Relaxed point defects in Zr2Ta2C3 (C2/m)

Each is one defect in a periodic cell, named by the atoms that it adds and removes. Nearby atoms may have rearranged, and its site needn't be the most stable one. Unless it was free, the lattice is the bulk crystal's, which may come from another functional.

One interstitial Ar atom (ArC30Ta20Zr20), relaxed in r2SCAN with the lattice free:
71
Lattice="-4.1206 -8.1802 -5.3874 4.1206 -8.1803 5.3874 -11.0213 0 0.0284" pbc="T T T"
C -4.12 -8.177 -5.385
Zr -11.097 -8.183 -4.623
C -12.688 -9.867 -4.019
C -7.23 -8.178 -3.983
C -12.716 -6.533 -4.004
Ta -2.887 -8.272 -3.593
Ta -8.586 -9.837 -3.491
Ta -8.56 -6.548 -3.485
Ar -4.812 -6.902 -2.693
Ta -12.068 -13.07 -1.928
Ta -6.573 -11.464 -1.873
Ta -12.059 -9.837 -1.866
Ta -12.085 -6.548 -1.872
Ta -12.073 -3.269 -1.865
Ta -6.737 -8.272 -1.792
Ta -6.646 -4.84 -1.843
C -2.385 -11.447 -1.4
C -2.394 -8.178 -1.402
C -7.929 -6.533 -1.352
C -2.393 -4.915 -1.387
C -7.914 -3.272 -1.357
C -7.894 -13.086 -1.341
C -7.957 -9.867 -1.338
Zr -9.512 -14.724 -0.758
Zr -4.015 -13.077 -0.784
Zr -9.528 -11.457 -0.76
Zr -3.997 -3.281 -0.751
Zr -9.516 -1.648 -0.781
Zr -3.986 -9.815 -0.729
Zr -9.548 -8.183 -0.734
Zr -9.534 -4.912 -0.747
Zr -3.894 -6.509 -0.461
C -5.481 -14.723 0.018
C -11.018 -13.098 0.022
C -5.508 -11.446 0.008
C -0.006 -9.825 0.002
C -5.504 -8.177 0
C -0.023 -6.543 -0.016
C -5.507 -4.918 0.008
C -11.016 -3.265 0.023
C -5.497 -1.645 0.001
Zr -1.609 -14.689 0.464
Zr -1.518 -1.635 0.731
Zr -6.99 -13.092 0.777
Zr -1.506 -11.461 0.753
Zr -7.009 -9.828 0.812
Zr -1.495 -8.193 0.781
Zr -7.012 -6.544 0.789
Zr -1.488 -4.896 0.786
Zr -6.996 -3.277 0.791
C -3.111 -13.095 1.39
C -8.611 -11.452 1.388
C -3.115 -9.818 1.392
C -8.639 -8.19 1.382
C -8.631 -4.905 1.372
C -3.118 -3.267 1.402
C -3.07 -6.544 1.496
Ta 1.143 -13.02 1.845
Ta -4.451 -11.449 1.896
Ta 1.058 -9.811 1.889
Ta 1.058 -6.544 1.858
Ta 1.069 -3.283 1.875
Ta -4.461 -8.204 1.959
Ta -4.457 -4.89 1.959
Ta -2.44 -9.811 3.501
Ta -7.943 -8.204 3.459
Ta -2.44 -6.544 3.532
C 1.687 -6.544 3.893
C 1.732 -9.818 3.997
C -3.765 -8.19 4.036
Zr 0.112 -8.193 4.609
